Relaxed surfaces of ZnAlGaNi3 (P3m1)

Miller indices refer to the conventional cell with roughly a = 4.0 Å, c = 5.0 Å. A slab's termination, or an adsorbate's site, needn't be the most stable one. Unless it was free, the lattice is the bulk crystal's, which may come from another functional.

A (10-12) slab (5 Al, 5 Ga, 15 Ni and 5 Zn atoms), relaxed in r2SCAN with the first 6 atoms held:
30
Lattice="4.0469 0 0 0 8.5902 0 0 0 22.1434" pbc="T T F"
Ni 2.023 4.286 11.042
Al 0 8.583 11.045
Ni 2.023 1.449 11.08
Ga 0 2.892 11.096
Zn 0 5.753 11.092
Ni 2.023 7.191 11.101
Ga 0 0.009 6.903
Zn 0 2.885 6.94
Al 0 5.733 6.912
Ni 2.023 1.371 7.129
Ni 2.023 7.164 7.14
Ni 2.023 4.378 7.159
Al 2.023 2.85 9.002
Ni 0 7.16 9.036
Zn 2.023 0.017 9.098
Ni 0 1.459 9.08
Ni 0 4.301 9.069
Ga 2.023 5.762 9.091
Ga 2.023 0.018 13.12
Ni 0 1.426 13.061
Zn 2.023 2.904 13.088
Ni 0 4.324 13.104
Al 2.023 5.72 13.06
Ni 0 7.181 13.097
Ni 2.023 1.485 14.998
Ni 2.023 4.347 15.027
Ni 2.023 7.097 14.997
Al 0 2.871 15.178
Zn 0 0.028 15.255
Ga 0 5.746 15.27

A (10-12) slab with H added as an adsorbate (10 Al, 10 Ga, 1 H, 30 Ni and 10 Zn atoms), relaxed in r2SCAN with the first 36 atoms held:
61
Lattice="8.0938 0 0 0 8.5902 0 0 0 22.1434" pbc="T T F"
Ga 0 0.009 5.653
Ga 4.047 0.009 5.653
Zn 0 2.885 5.69
Zn 4.047 2.885 5.69
Al 0 5.733 5.662
Al 4.047 5.733 5.662
Ni 2.023 1.371 5.879
Ni 6.07 1.371 5.879
Ni 2.023 4.378 5.909
Ni 6.07 4.378 5.909
Ni 2.023 7.164 5.89
Ni 6.07 7.164 5.89
Zn 2.023 0.017 7.848
Zn 6.07 0.017 7.848
Ni 0 1.459 7.83
Ni 4.047 1.459 7.83
Al 2.023 2.85 7.752
Al 6.07 2.85 7.752
Ni 0 4.301 7.819
Ni 4.047 4.301 7.819
Ga 2.023 5.762 7.841
Ga 6.07 5.762 7.841
Ni 0 7.16 7.786
Ni 4.047 7.16 7.786
Ni 2.023 1.449 9.83
Ni 6.07 1.449 9.83
Ga 0 2.892 9.846
Ga 4.047 2.892 9.846
Ni 2.023 4.286 9.792
Ni 6.07 4.286 9.792
Zn 0 5.753 9.842
Zn 4.047 5.753 9.842
Al 0 8.583 9.795
Al 4.047 8.583 9.795
Ni 2.023 7.191 9.851
Ni 6.07 7.191 9.851
Ga 2.023 0.019 11.832
Ni 0 1.412 11.815
Ni 4.047 1.412 11.815
Zn 6.07 2.91 11.835
Ni 0.009 4.324 11.839
Ni 4.038 4.324 11.839
Al 2.023 5.733 11.835
Al 6.07 5.712 11.809
Ni 0.003 7.195 11.848
Ni 4.044 7.195 11.848
Ga 6.07 0.018 11.871
Zn 2.023 2.881 11.879
Ni 6.07 1.5 13.746
Ni 6.07 7.086 13.747
Ni 2.023 1.383 13.803
Ni 6.07 4.345 13.775
Ni 2.023 4.36 13.786
Ni 2.023 7.189 13.796
Al 0.01 2.873 13.902
Al 4.037 2.873 13.902
Zn 4.111 0.026 14.023
Zn 8.03 0.026 14.023
Ga 0.005 5.748 13.993
Ga 4.042 5.748 13.993
H 2.023 0.014 14.733

A (10-12) slab with H added as an adsorbate (10 Al, 10 Ga, 1 H, 30 Ni and 10 Zn atoms), relaxed in r2SCAN with the first 36 atoms held:
61
Lattice="8.0938 0 0 0 8.5902 0 0 0 22.1434" pbc="T T F"
Zn 0 0.028 5.638
Zn 4.047 0.028 5.638
Ga 0 5.746 5.623
Ga 4.047 5.746 5.623
Al 0 2.871 5.715
Al 4.047 2.871 5.715
Ni 2.023 1.485 5.895
Ni 6.07 1.485 5.895
Ni 2.023 4.347 5.867
Ni 6.07 4.347 5.867
Ni 2.023 7.097 5.896
Ni 6.07 7.097 5.896
Ga 2.023 0.018 7.773
Ga 6.07 0.018 7.773
Ni 0 1.426 7.833
Ni 4.047 1.426 7.833
Zn 2.023 2.904 7.805
Zn 6.07 2.904 7.805
Ni 0 4.324 7.79
Ni 4.047 4.324 7.79
Al 2.023 5.72 7.833
Al 6.07 5.72 7.833
Ni 0 7.181 7.796
Ni 4.047 7.181 7.796
Ni 2.023 1.449 9.814
Ni 6.07 1.449 9.814
Ga 0 2.892 9.798
Ga 4.047 2.892 9.798
Zn 0 5.753 9.802
Zn 4.047 5.753 9.802
Ni 2.023 7.191 9.792
Ni 6.07 7.191 9.792
Al 0 8.583 9.848
Al 4.047 8.583 9.848
Ni 2.023 4.286 9.851
Ni 6.07 4.286 9.851
Zn 2.023 0.04 11.829
Zn 6.07 0.009 11.791
Ni 4.05 1.468 11.813
Ni 8.09 1.468 11.813
Al 2.023 2.848 11.844
Ni 0.002 4.29 11.83
Ni 4.045 4.29 11.83
Ga 2.023 5.74 11.837
Ga 6.07 5.771 11.795
Ni 0.012 7.159 11.843
Ni 4.035 7.159 11.843
Al 6.07 2.85 11.899
Ni 6.07 4.406 13.731
Ni 6.07 7.164 13.75
Ni 6.07 1.345 13.764
Ni 2.023 1.487 13.813
Ni 2.023 4.263 13.782
Ni 2.023 7.168 13.757
Ga 0.013 0.012 13.962
Ga 4.034 0.012 13.962
Zn 4.12 2.885 13.966
Zn 8.021 2.885 13.966
Al 0.014 5.733 13.96
Al 4.033 5.733 13.96
H 2.023 2.876 14.717

A (10-12) slab with H added as an adsorbate (10 Al, 10 Ga, 1 H, 30 Ni and 10 Zn atoms), relaxed in r2SCAN with the first 36 atoms held:
61
Lattice="8.0938 0 0 0 8.5902 0 0 0 22.1434" pbc="T T F"
Zn 0 0.028 5.638
Zn 4.047 0.028 5.638
Ga 0 5.746 5.623
Ga 4.047 5.746 5.623
Al 0 2.871 5.715
Al 4.047 2.871 5.715
Ni 2.023 1.485 5.895
Ni 6.07 1.485 5.895
Ni 2.023 4.347 5.867
Ni 6.07 4.347 5.867
Ni 2.023 7.097 5.896
Ni 6.07 7.097 5.896
Ga 2.023 0.018 7.773
Ga 6.07 0.018 7.773
Ni 0 1.426 7.833
Ni 4.047 1.426 7.833
Zn 2.023 2.904 7.805
Zn 6.07 2.904 7.805
Ni 0 4.324 7.79
Ni 4.047 4.324 7.79
Al 2.023 5.72 7.833
Al 6.07 5.72 7.833
Ni 0 7.181 7.796
Ni 4.047 7.181 7.796
Ni 2.023 1.449 9.814
Ni 6.07 1.449 9.814
Ga 0 2.892 9.798
Ga 4.047 2.892 9.798
Zn 0 5.753 9.802
Zn 4.047 5.753 9.802
Ni 2.023 7.191 9.792
Ni 6.07 7.191 9.792
Al 0 8.583 9.848
Al 4.047 8.583 9.848
Ni 2.023 4.286 9.851
Ni 6.07 4.286 9.851
Zn 2.015 0.005 11.814
Zn 6.062 0.027 11.797
Ni 0 1.46 11.8
Ni 4.033 1.46 11.802
Ni 0.003 4.31 11.832
Ni 4.024 4.308 11.837
Ga 2.015 5.77 11.774
Ga 6.059 5.756 11.802
Al 6.062 2.844 11.878
Al 2.016 2.852 11.925
Ni 4.036 7.158 11.868
Ni 8.083 7.155 11.862
Ni 6.067 4.329 13.737
Ni 6.068 7.187 13.749
Ni 2.015 1.344 13.782
Ni 6.061 1.397 13.768
Ni 2.026 4.456 13.767
Ni 2.026 7.115 13.801
Zn 0.012 2.88 13.944
Al 4.109 5.731 13.948
Al 8.022 5.73 13.941
Ga 4.046 0.018 13.98
Ga 8.082 0.02 13.972
Zn 4.022 2.881 13.951
H 1.742 5.777 14.751

A (10-12) slab with CH3 added as an adsorbate (10 Al, 1 C, 10 Ga, 3 H, 30 Ni and 10 Zn atoms), relaxed in r2SCAN with the first 36 atoms held:
64
Lattice="8.0938 0 0 0 8.5902 0 0 0 22.1434" pbc="T T F"
Ga 0 0.009 5.653
Ga 4.047 0.009 5.653
Zn 0 2.885 5.69
Zn 4.047 2.885 5.69
Al 0 5.733 5.662
Al 4.047 5.733 5.662
Ni 2.023 1.371 5.879
Ni 6.07 1.371 5.879
Ni 2.023 4.378 5.909
Ni 6.07 4.378 5.909
Ni 2.023 7.164 5.89
Ni 6.07 7.164 5.89
Zn 2.023 0.017 7.848
Zn 6.07 0.017 7.848
Ni 0 1.459 7.83
Ni 4.047 1.459 7.83
Al 2.023 2.85 7.752
Al 6.07 2.85 7.752
Ni 0 4.301 7.819
Ni 4.047 4.301 7.819
Ga 2.023 5.762 7.841
Ga 6.07 5.762 7.841
Ni 0 7.16 7.786
Ni 4.047 7.16 7.786
Ni 2.023 1.449 9.83
Ni 6.07 1.449 9.83
Ga 0 2.892 9.846
Ga 4.047 2.892 9.846
Ni 2.023 4.286 9.792
Ni 6.07 4.286 9.792
Zn 0 5.753 9.842
Zn 4.047 5.753 9.842
Al 0 8.583 9.795
Al 4.047 8.583 9.795
Ni 2.023 7.191 9.851
Ni 6.07 7.191 9.851
Ga 2.011 0.003 11.841
Ni 4.033 1.433 11.82
Ni 8.068 1.42 11.824
Zn 2.01 2.901 11.834
Zn 6.058 2.902 11.845
Al 2.013 5.737 11.8
Al 6.06 5.7 11.846
Ni 4.056 7.184 11.817
Ni 8.068 7.185 11.833
Ga 6.057 0.048 11.931
Ni 4.037 4.318 11.865
Ni 8.077 4.331 11.858
Ni 2.042 1.416 13.73
Ni 2.012 7.125 13.748
Al 0.119 2.874 13.842
Ni 2.046 4.391 13.762
Ni 6.072 7.082 13.76
Ni 6.109 1.577 13.863
Al 3.985 2.865 13.887
Ni 6.106 4.284 13.867
Zn 4.059 0.001 13.962
Zn 8.088 0.02 14
Ga 0.008 5.757 14.006
Ga 4.045 5.778 13.971
C 5.454 2.85 15.485
H 6.002 1.968 15.866
H 5.995 3.739 15.855
H 4.499 2.848 16.036

A (10-12) slab with CH3 added as an adsorbate (10 Al, 1 C, 10 Ga, 3 H, 30 Ni and 10 Zn atoms), relaxed in r2SCAN with the first 36 atoms held:
64
Lattice="8.0938 0 0 0 8.5902 0 0 0 22.1434" pbc="T T F"
Zn 0 0.028 5.638
Zn 4.047 0.028 5.638
Ga 0 5.746 5.623
Ga 4.047 5.746 5.623
Al 0 2.871 5.715
Al 4.047 2.871 5.715
Ni 2.023 1.485 5.895
Ni 6.07 1.485 5.895
Ni 2.023 4.347 5.867
Ni 6.07 4.347 5.867
Ni 2.023 7.097 5.896
Ni 6.07 7.097 5.896
Ga 2.023 0.018 7.773
Ga 6.07 0.018 7.773
Ni 0 1.426 7.833
Ni 4.047 1.426 7.833
Zn 2.023 2.904 7.805
Zn 6.07 2.904 7.805
Ni 0 4.324 7.79
Ni 4.047 4.324 7.79
Al 2.023 5.72 7.833
Al 6.07 5.72 7.833
Ni 0 7.181 7.796
Ni 4.047 7.181 7.796
Ni 2.023 1.449 9.814
Ni 6.07 1.449 9.814
Ga 0 2.892 9.798
Ga 4.047 2.892 9.798
Zn 0 5.753 9.802
Zn 4.047 5.753 9.802
Ni 2.023 7.191 9.792
Ni 6.07 7.191 9.792
Al 0 8.583 9.848
Al 4.047 8.583 9.848
Ni 2.023 4.286 9.851
Ni 6.07 4.286 9.851
Ni 4.047 1.464 11.816
Ni 8.079 1.464 11.804
Ni 4.044 4.294 11.832
Ni 8.086 4.294 11.822
Ga 6.068 5.783 11.782
Ni 0.029 7.156 11.829
Ni 4.021 7.157 11.837
Zn 6.067 8.587 11.778
Zn 2.022 0.066 11.86
Al 6.077 2.85 11.893
Al 2.018 2.851 11.874
Ga 2.024 5.708 11.867
Ni 6.094 1.313 13.747
Ni 6.097 4.437 13.715
Ni 6.078 7.164 13.749
Ni 2.034 7.162 13.755
Ga 0.033 0 13.928
Ga 4.049 0.003 13.95
Ni 2.072 1.54 13.892
Zn 4.203 2.886 13.904
Zn 8.017 2.883 13.928
Ni 2.064 4.223 13.87
Al 0.029 5.747 13.929
Al 4.05 5.739 13.947
C 1.589 2.849 15.527
H 2.154 1.981 15.912
H 2.128 3.739 15.896
H 0.628 2.839 16.057

A (10-12) slab with CH3 added as an adsorbate (10 Al, 1 C, 10 Ga, 3 H, 30 Ni and 10 Zn atoms), relaxed in r2SCAN with the first 36 atoms held:
64
Lattice="8.0938 0 0 0 8.5902 0 0 0 22.1434" pbc="T T F"
Ga 0 0.009 5.653
Ga 4.047 0.009 5.653
Zn 0 2.885 5.69
Zn 4.047 2.885 5.69
Al 0 5.733 5.662
Al 4.047 5.733 5.662
Ni 2.023 1.371 5.879
Ni 6.07 1.371 5.879
Ni 2.023 4.378 5.909
Ni 6.07 4.378 5.909
Ni 2.023 7.164 5.89
Ni 6.07 7.164 5.89
Zn 2.023 0.017 7.848
Zn 6.07 0.017 7.848
Ni 0 1.459 7.83
Ni 4.047 1.459 7.83
Al 2.023 2.85 7.752
Al 6.07 2.85 7.752
Ni 0 4.301 7.819
Ni 4.047 4.301 7.819
Ga 2.023 5.762 7.841
Ga 6.07 5.762 7.841
Ni 0 7.16 7.786
Ni 4.047 7.16 7.786
Ni 2.023 1.449 9.83
Ni 6.07 1.449 9.83
Ga 0 2.892 9.846
Ga 4.047 2.892 9.846
Ni 2.023 4.286 9.792
Ni 6.07 4.286 9.792
Zn 0 5.753 9.842
Zn 4.047 5.753 9.842
Al 0 8.583 9.795
Al 4.047 8.583 9.795
Ni 2.023 7.191 9.851
Ni 6.07 7.191 9.851
Ni 0.012 1.419 11.817
Ni 4.065 1.416 11.806
Zn 6.078 2.923 11.817
Ni 0.026 4.325 11.834
Ni 4.025 4.324 11.826
Al 6.075 5.703 11.795
Ni 0.011 7.188 11.849
Ni 4.056 7.193 11.845
Ga 2.035 0.022 11.863
Ga 6.074 0.018 11.869
Zn 2.028 2.852 11.913
Al 2.026 5.757 11.86
Ni 6.047 1.541 13.727
Ni 6.044 7.052 13.733
Ni 6.066 4.34 13.768
Ni 2.016 4.365 13.787
Zn 7.946 0.024 13.947
Ni 1.983 1.333 13.894
Al 0.001 2.881 13.891
Al 4.02 2.889 13.873
Ni 1.978 7.219 13.862
Zn 4.116 0.032 13.983
Ga 4.027 5.732 13.97
Ga 8.083 5.739 13.99
C 2.466 0.036 15.543
H 1.93 7.713 15.86
H 1.9 0.883 15.96
H 3.417 0.021 16.09

A (11-20) slab (5 Al, 5 Ga, 15 Ni and 5 Zn atoms), relaxed in r2SCAN:
30
Lattice="4.9658 0 0 0 7.0095 0 0 0 22.0738" pbc="T T F"
Ga 3.308 2.326 6.862
Al 1.643 4.685 6.925
Zn 0.013 6.993 6.861
Ni 2.485 0.015 7.116
Ni 0.826 2.355 7.085
Ni 4.128 4.629 7.117
Al 1.626 1.179 9.007
Ni 4.114 1.168 9.019
Ni 2.491 3.506 9.049
Ni 0.841 5.848 9.019
Ga 3.325 5.844 9.014
Zn 0.026 3.497 9.052
Zn 0.02 0.006 11.037
Ni 2.485 0.003 11.037
Ni 0.883 2.324 11.037
Ga 3.354 2.335 11.037
Al 1.61 4.68 11.037
Ni 4.09 4.694 11.037
Zn 0.026 3.497 13.022
Ni 2.491 3.506 13.025
Al 1.626 1.179 13.067
Ni 4.114 1.168 13.055
Ni 0.841 5.848 13.055
Ga 3.325 5.844 13.06
Ni 2.485 0.015 14.957
Ni 0.826 2.355 14.989
Ni 4.128 4.629 14.957
Al 1.643 4.685 15.149
Ga 3.308 2.326 15.211
Zn 0.013 6.993 15.212

A (11-20) slab with H added as an adsorbate (10 Al, 10 Ga, 1 H, 30 Ni and 10 Zn atoms), relaxed in r2SCAN with the first 36 atoms held:
61
Lattice="4.9658 7.0095 0 -4.9658 7.0095 0 0 0 22.0738" pbc="T T F"
Zn -4.953 6.993 5.611
Zn 0.013 6.993 5.611
Ga -1.658 9.336 5.612
Ga 3.308 9.336 5.612
Al 1.643 4.685 5.675
Al 1.643 11.694 5.675
Ni 0.826 2.355 5.835
Ni 0.826 9.365 5.835
Ni -0.838 4.629 5.867
Ni -2.48 7.024 5.866
Ni 2.485 7.024 5.866
Ni -0.838 11.638 5.867
Ni -2.474 3.506 7.799
Zn 0.026 3.497 7.802
Ni -4.124 5.848 7.769
Ga -1.641 5.844 7.764
Ni 0.841 5.848 7.769
Ga 3.325 5.844 7.764
Al -3.34 8.189 7.757
Ni -0.851 8.178 7.769
Al 1.626 8.189 7.757
Ni 4.114 8.178 7.769
Ni -2.474 10.515 7.799
Zn 0.026 10.507 7.802
Ga -1.611 2.335 9.787
Ni 0.883 2.324 9.787
Ni -0.876 4.694 9.787
Al 1.61 4.68 9.787
Zn -4.946 7.016 9.787
Ni -2.481 7.012 9.787
Zn 0.02 7.016 9.787
Ni 2.485 7.012 9.787
Ga -1.611 9.344 9.787
Ni 0.883 9.333 9.787
Ni -0.876 11.704 9.787
Al 1.61 11.689 9.787
Ni -2.483 3.516 11.781
Zn 0.013 3.51 11.802
Ni -4.108 5.842 11.804
Ga -1.636 5.84 11.779
Ga 3.327 5.841 11.808
Ni 0.834 5.852 11.806
Ni -0.856 8.163 11.813
Al 1.632 8.189 11.823
Ni 4.114 8.178 11.799
Ni -2.479 10.512 11.771
Zn 0.012 10.501 11.768
Al -3.34 8.185 11.853
Ni -2.426 6.949 13.745
Ni 2.508 7.014 13.711
Ni 0.816 9.37 13.742
Ni -0.861 11.631 13.711
Ni 0.803 2.366 13.761
Ni -0.882 4.685 13.765
Al 1.631 4.683 13.891
Zn -4.941 6.986 13.944
Ga -1.677 9.321 13.949
Ga 3.3 9.334 13.948
Al 1.587 11.666 13.883
Zn 0.066 7.023 13.955
H -1.848 5.672 14.693

A (11-20) slab with H added as an adsorbate (10 Al, 10 Ga, 1 H, 30 Ni and 10 Zn atoms), relaxed in r2SCAN with the first 36 atoms held:
61
Lattice="4.9658 7.0095 0 -4.9658 7.0095 0 0 0 22.0738" pbc="T T F"
Zn -4.953 6.993 5.611
Zn 0.013 6.993 5.611
Ga -1.658 9.336 5.612
Ga 3.308 9.336 5.612
Al 1.643 4.685 5.675
Al 1.643 11.694 5.675
Ni 0.826 2.355 5.835
Ni 0.826 9.365 5.835
Ni -0.838 4.629 5.867
Ni -2.48 7.024 5.866
Ni 2.485 7.024 5.866
Ni -0.838 11.638 5.867
Ni -2.474 3.506 7.799
Zn 0.026 3.497 7.802
Ni -4.124 5.848 7.769
Ga -1.641 5.844 7.764
Ni 0.841 5.848 7.769
Ga 3.325 5.844 7.764
Al -3.34 8.189 7.757
Ni -0.851 8.178 7.769
Al 1.626 8.189 7.757
Ni 4.114 8.178 7.769
Ni -2.474 10.515 7.799
Zn 0.026 10.507 7.802
Ga -1.611 2.335 9.787
Ni 0.883 2.324 9.787
Ni -0.876 4.694 9.787
Al 1.61 4.68 9.787
Zn -4.946 7.016 9.787
Ni -2.481 7.012 9.787
Zn 0.02 7.016 9.787
Ni 2.485 7.012 9.787
Ga -1.611 9.344 9.787
Ni 0.883 9.333 9.787
Ni -0.876 11.704 9.787
Al 1.61 11.689 9.787
Ni -2.453 3.507 11.781
Zn 0.032 3.502 11.752
Ni 2.49 3.514 11.771
Ga -1.625 5.838 11.846
Ni 0.856 5.84 11.804
Ni -4.107 5.853 11.802
Ga 3.349 5.852 11.802
Al -3.346 8.199 11.849
Ni -0.864 8.182 11.801
Al 1.611 8.189 11.82
Ni 4.112 8.197 11.818
Zn 0.034 10.512 11.767
Ni -2.475 7.033 13.726
Ni 2.487 7.006 13.703
Ni 0.785 9.375 13.746
Ni -0.822 11.635 13.707
Ni 0.762 2.409 13.792
Ni -0.809 4.551 13.762
Al -3.314 4.689 13.897
Al 1.701 4.711 13.871
Zn 0.011 6.986 13.941
Ga 3.223 9.291 13.932
Zn -4.947 6.997 13.956
Ga -1.68 9.341 13.953
H 0.289 3.735 14.722

A (11-20) slab with CH3 added as an adsorbate (10 Al, 1 C, 10 Ga, 3 H, 30 Ni and 10 Zn atoms), relaxed in r2SCAN with the first 36 atoms held:
64
Lattice="4.9658 7.0095 0 -4.9658 7.0095 0 0 0 22.0738" pbc="T T F"
Zn -4.953 6.993 5.611
Zn 0.013 6.993 5.611
Ga -1.658 9.336 5.612
Ga 3.308 9.336 5.612
Al 1.643 4.685 5.675
Al 1.643 11.694 5.675
Ni 0.826 2.355 5.835
Ni 0.826 9.365 5.835
Ni -0.838 4.629 5.867
Ni -2.48 7.024 5.866
Ni 2.485 7.024 5.866
Ni -0.838 11.638 5.867
Ni -2.474 3.506 7.799
Zn 0.026 3.497 7.802
Ni -4.124 5.848 7.769
Ga -1.641 5.844 7.764
Ni 0.841 5.848 7.769
Ga 3.325 5.844 7.764
Al -3.34 8.189 7.757
Ni -0.851 8.178 7.769
Al 1.626 8.189 7.757
Ni 4.114 8.178 7.769
Ni -2.474 10.515 7.799
Zn 0.026 10.507 7.802
Ga -1.611 2.335 9.787
Ni 0.883 2.324 9.787
Ni -0.876 4.694 9.787
Al 1.61 4.68 9.787
Zn -4.946 7.016 9.787
Ni -2.481 7.012 9.787
Zn 0.02 7.016 9.787
Ni 2.485 7.012 9.787
Ga -1.611 9.344 9.787
Ni 0.883 9.333 9.787
Ni -0.876 11.704 9.787
Al 1.61 11.689 9.787
Zn -0.005 3.517 11.822
Ni 2.474 3.497 11.764
Ni -4.114 5.831 11.812
Ga -1.647 5.83 11.808
Ni 0.823 5.84 11.808
Ga 3.317 5.837 11.791
Ni -0.866 8.153 11.819
Al 1.633 8.18 11.81
Ni 4.114 8.176 11.782
Zn -0.001 10.493 11.757
Ni 2.469 10.521 11.793
Al -3.337 8.17 11.863
Ni 2.519 6.995 13.703
Ni 0.827 9.384 13.722
Ni -0.854 11.642 13.694
Ni 0.805 2.357 13.759
Ni -0.862 4.704 13.826
Ni -2.41 6.979 13.791
Al 1.642 4.672 13.882
Zn -4.954 6.994 13.909
Zn 0.103 7.052 13.897
Ga -1.667 9.345 13.934
Ga 3.306 9.314 13.912
Al 1.588 11.671 13.883
C -2.147 5.493 15.441
H -1.181 5.092 15.798
H -2.191 6.545 15.778
H -2.908 4.969 16.04

A (11-20) slab with CH3 added as an adsorbate (10 Al, 1 C, 10 Ga, 3 H, 30 Ni and 10 Zn atoms), relaxed in r2SCAN with the first 36 atoms held:
64
Lattice="4.9658 7.0095 0 -4.9658 7.0095 0 0 0 22.0738" pbc="T T F"
Zn -4.953 6.993 5.611
Zn 0.013 6.993 5.611
Ga -1.658 9.336 5.612
Ga 3.308 9.336 5.612
Al 1.643 4.685 5.675
Al 1.643 11.694 5.675
Ni 0.826 2.355 5.835
Ni 0.826 9.365 5.835
Ni -0.838 4.629 5.867
Ni -2.48 7.024 5.866
Ni 2.485 7.024 5.866
Ni -0.838 11.638 5.867
Ni -2.474 3.506 7.799
Zn 0.026 3.497 7.802
Ni -4.124 5.848 7.769
Ga -1.641 5.844 7.764
Ni 0.841 5.848 7.769
Ga 3.325 5.844 7.764
Al -3.34 8.189 7.757
Ni -0.851 8.178 7.769
Al 1.626 8.189 7.757
Ni 4.114 8.178 7.769
Ni -2.474 10.515 7.799
Zn 0.026 10.507 7.802
Ga -1.611 2.335 9.787
Ni 0.883 2.324 9.787
Ni -0.876 4.694 9.787
Al 1.61 4.68 9.787
Zn -4.946 7.016 9.787
Ni -2.481 7.012 9.787
Zn 0.02 7.016 9.787
Ni 2.485 7.012 9.787
Ga -1.611 9.344 9.787
Ni 0.883 9.333 9.787
Ni -0.876 11.704 9.787
Al 1.61 11.689 9.787
Ni -0.83 1.203 11.816
Ni -2.435 3.524 11.791
Zn 0.048 3.519 11.79
Ni -4.083 5.866 11.795
Ni 0.882 5.853 11.807
Ga 3.372 5.865 11.79
Ni -0.854 8.19 11.784
Al 1.625 8.201 11.809
Ni -2.46 10.538 11.776
Zn 0.05 10.523 11.758
Ga -1.597 5.836 11.863
Al -3.339 8.221 11.863
Ni -2.46 7.045 13.723
Ni 2.498 6.995 13.685
Ni 0.801 9.396 13.739
Ni -0.821 11.644 13.696
Ni 0.765 2.393 13.843
Ni -0.821 4.559 13.827
Al -3.318 4.708 13.888
Al 1.7 4.708 13.867
Zn -4.939 6.991 13.949
Zn 0.025 7.021 13.904
Ga -1.648 9.344 13.92
Ga 3.216 9.278 13.884
C 0.499 3.889 15.458
H 0.556 2.846 15.823
H -0.465 4.297 15.816
H 1.266 4.436 16.027
